Relaxed crystal structures

Bi4O7 (Cmcm), relaxed in r2SCANh:
{"group": "Cmcm", "cell": {"a": 11.062, "b": 7.647, "c": 7.72}, "sites": [["Bi", "4a", 0, 0, 0], ["Bi", "8g", 0.236, 0.2745, 0.25], ["Bi", "4b", 0, 0.5, 0], ["O", "16h", 0.1287, 0.3047, 0.953], ["O", "8g", 0.1307, 0.0287, 0.25], ["O", "4c", 0, 0.4016, 0.25]]}

Bi2O3 (Pa-3), no spin, relaxed in HSE06:
{"group": "Pa-3", "cell": {"a": 11.458}, "sites": [["Bi", "8c", 0.2607, 0.2607, 0.2607], ["Bi", "24d", 0.9859, -0.0114, 0.2629], ["O", "24d", 0.3623, 0.1895, 0.3968], ["O", "24d", 0.923, 0.6309, 0.8835]]}

Sr27O26 (Fm-3m), relaxed in HSE06:
{"group": "Fm-3m", "cell": {"a": 15.509}, "sites": [["Sr", "24e", 0.1714, 0, 0], ["Sr", "32f", 0.1666, 0.1666, 0.1666], ["Sr", "4b", 0.5, 0.5, 0.5], ["Sr", "48i", 0.5, 0.1668, 0.1668], ["O", "48h", 0, 0.1674, 0.1674], ["O", "24e", 0.3339, 0, 0], ["O", "32f", 0.3335, 0.3335, 0.3335]]}

Sr7Bi2O12 (R32), relaxed in HSE06:
{"group": "R32", "cell": {"a": 9.978, "c": 11.918}, "sites": [["Sr", "3a", 0, 0, 0], ["Sr", "9d", 0.3539, 0, 0], ["Sr", "9e", 0.6634, 0, 0.5], ["Bi", "6c", 0, 0, 0.2599], ["O", "18f", 0.1865, 0.0335, 0.8511], ["O", "18f", 0.8049, 0.9647, 0.656]]}

Bi13O20 (P23), relaxed in HSE06:
{"group": "P23", "cell": {"a": 10.35}, "sites": [["Bi", "1a", 0, 0, 0], ["Bi", "1b", 0.5, 0.5, 0.5], ["Bi", "12j", 0.8206, 0.6772, 0.9807], ["Bi", "12j", 0.3237, 0.1825, 0.4874], ["O", "12j", 0.8665, 0.7631, 0.5101], ["O", "12j", 0.3661, 0.2639, 0.0096], ["O", "4e", 0.8141, 0.8141, 0.8141], ["O", "4e", 0.3181, 0.3181, 0.3181], ["O", "4e", 0.1107, 0.1107, 0.1107], ["O", "4e", 0.6252, 0.6252, 0.6252]]}

SrBi2O4 (I4/mmm), relaxed in r2SCANh:
{"group": "I4/mmm", "cell": {"a": 3.938, "c": 16.295}, "sites": [["Sr", "2a", 0, 0, 0], ["Bi", "4e", 0, 0, 0.343], ["O", "8g", 0, 0.5, 0.1003]]}

Sr4Bi6O13 (Amm2), relaxed in HSE06:
{"group": "Amm2", "cell": {"a": 7.386, "b": 18.25, "c": 6.198}, "sites": [["Sr", "8f", 0.2498, 0.2122, 0], ["Bi", "4d", 0, 0.115, 0.4612], ["Bi", "4e", 0.5, 0.1124, 0.4344], ["Bi", "4c", 0.2484, 0, 0.9598], ["O", "4d", 0, 0.2108, 0.2857], ["O", "4e", 0.5, 0.2163, 0.3021], ["O", "8f", 0.2308, 0.1521, 0.6388], ["O", "8f", 0.284, 0.0858, 0.1714], ["O", "2b", 0.5, 0, 0.8186]]}

Sr2Bi3O6 (Amm2), relaxed in HSE06:
{"group": "Amm2", "cell": {"a": 7.306, "b": 18.212, "c": 6.188}, "sites": [["Sr", "8f", 0.248, 0.2123, 0], ["Bi", "4d", 0, 0.1129, 0.461], ["Bi", "4e", 0.5, 0.1116, 0.4306], ["Bi", "4c", 0.2857, 0, 0.9493], ["O", "4d", 0, 0.2099, 0.2874], ["O", "4e", 0.5, 0.216, 0.3046], ["O", "8f", 0.2315, 0.1511, 0.6398], ["O", "8f", 0.2894, 0.0862, 0.1703]]}

Sr3Bi3O7 (P21/m), relaxed in r2SCANh:
{"group": "P2_1/m", "cell": {"a": 7.506, "b": 6.167, "c": 22.629, "beta": 103.49}, "sites": [["Sr", "2e", 0.1059, 0.25, 0.049], ["Sr", "2e", 0.1109, 0.25, 0.3823], ["Sr", "2e", 0.0967, 0.25, 0.717], ["Sr", "2e", 0.1499, 0.25, 0.2189], ["Sr", "2e", 0.1294, 0.25, 0.5526], ["Sr", "2e", 0.0963, 0.25, 0.8834], ["Bi", "2e", 0.6511, 0.25, 0.1739], ["Bi", "2e", 0.6347, 0.25, 0.5106], ["Bi", "2e", 0.6283, 0.25, 0.3456], ["Bi", "2e", 0.6137, 0.25, 0.6829], ["Bi", "2e", 0.6189, 0.25, 0.8581], ["Bi", "2e", 0.6245, 0.25, 1.0014], ["O", "2e", 0.5341, 0.25, 0.2502], ["O", "2e", 0.5183, 0.25, 0.5872], ["O", "4f", 0.187, 0.511, 0.1349], ["O", "4f", 0.1732, 0.5116, 0.4693], ["O", "4f", 0.1578, 0.5109, 0.8051], ["O", "4f", 0.1931, 0.5118, 0.3073], ["O", "4f", 0.1784, 0.5119, 0.6428], ["O", "4f", 0.1812, 0.5103, 0.9728]]}

Sr8Bi8O19 (P21/m), relaxed in r2SCANh:
{"group": "P2_1/m", "cell": {"a": 15.012, "b": 6.163, "c": 15.161, "beta": 103.92}, "sites": [["Sr", "2e", 0.1947, 0.75, 0.4258], ["Sr", "2e", 0.2024, 0.75, 0.9302], ["Sr", "2e", 0.2006, 0.75, 0.1766], ["Sr", "2e", 0.1807, 0.75, 0.6729], ["Sr", "2e", 0.3076, 0.25, 0.0792], ["Sr", "2e", 0.2994, 0.25, 0.5752], ["Sr", "2e", 0.318, 0.25, 0.3311], ["Sr", "2e", 0.3161, 0.25, 0.8301], ["Bi", "2e", 0.0701, 0.25, 0.2632], ["Bi", "2e", 0.0589, 0.25, 0.5219], ["Bi", "2e", 0.0715, 0.25, 0.7888], ["Bi", "2e", 0.0664, 0.25, 0.0018], ["Bi", "2e", 0.4377, 0.75, 0.4813], ["Bi", "2e", 0.4428, 0.75, 0.9822], ["Bi", "2e", 0.4415, 0.75, 0.2409], ["Bi", "2e", 0.4297, 0.75, 0.737], ["O", "2e", 0.0134, 0.25, 0.3781], ["O", "2e", 0.4948, 0.75, 0.1246], ["O", "2e", 0.4883, 0.75, 0.6234], ["O", "4f", 0.1664, 0.4892, 0.2936], ["O", "4f", 0.1679, 0.4903, 0.8004], ["O", "4f", 0.1557, 0.4888, 0.5381], ["O", "4f", 0.1631, 0.4895, 0.0436], ["O", "4f", 0.3445, 0.5126, 0.2092], ["O", "4f", 0.3342, 0.5112, 0.705], ["O", "4f", 0.341, 0.5117, 0.4642], ["O", "4f", 0.3463, 0.5111, 0.9671]]}

Sr8Bi12O25 (Pmm2), relaxed in r2SCANh:
{"group": "Pmm2", "cell": {"a": 7.3, "b": 18.114, "c": 6.18}, "sites": [["Sr", "4i", 0.2497, 0.2126, 0], ["Sr", "4i", 0.2488, 0.2879, 0.4992], ["Bi", "2g", 0, 0.113, 0.4574], ["Bi", "2h", 0.5, 0.1109, 0.4371], ["Bi", "2e", 0.2438, 0, 0.9532], ["Bi", "2g", 0, 0.3881, 0.9581], ["Bi", "2h", 0.5, 0.3896, 0.9311], ["Bi", "2f", 0.2817, 0.5, 0.4456], ["O", "2g", 0, 0.2111, 0.2886], ["O", "2h", 0.5, 0.2157, 0.3024], ["O", "4i", 0.2343, 0.1507, 0.6392], ["O", "4i", 0.2771, 0.0858, 0.1692], ["O", "1c", 0.5, 0, 0.8161], ["O", "2g", 0, 0.2898, 0.7874], ["O", "2h", 0.5, 0.2844, 0.8036], ["O", "4i", 0.2321, 0.3499, 0.1392], ["O", "4i", 0.288, 0.4139, 0.6694]]}

Sr4Bi6O13 (Amm2), no spin, relaxed in HSE06:
{"group": "Amm2", "cell": {"a": 7.387, "b": 18.25, "c": 6.198}, "sites": [["Sr", "8f", 0.2502, 0.2122, 0], ["Bi", "4c", 0.2516, 0, 0.0404], ["Bi", "4d", 0, 0.1123, 0.566], ["Bi", "4e", 0.5, 0.115, 0.5388], ["O", "2a", 0, 0, 0.1817], ["O", "4d", 0, 0.2163, 0.6979], ["O", "4e", 0.5, 0.2108, 0.7142], ["O", "8f", 0.2159, 0.0859, 0.829], ["O", "8f", 0.2693, 0.152, 0.3612]]}

Sr2Bi3O6 (Imm2), relaxed in HSE06:
{"group": "Imm2", "cell": {"a": 7.29, "b": 18.227, "c": 6.186}, "sites": [["Sr", "8e", 0.2504, 0.2123, 0], ["Bi", "4d", 0, 0.1139, 0.4601], ["Bi", "4d", 0, 0.3896, 0.9302], ["Bi", "4c", 0.2861, 0, 0.9477], ["O", "4d", 0, 0.2121, 0.2891], ["O", "4d", 0, 0.2856, 0.8046], ["O", "8e", 0.2322, 0.1509, 0.6395], ["O", "8e", 0.2888, 0.0861, 0.1692]]}
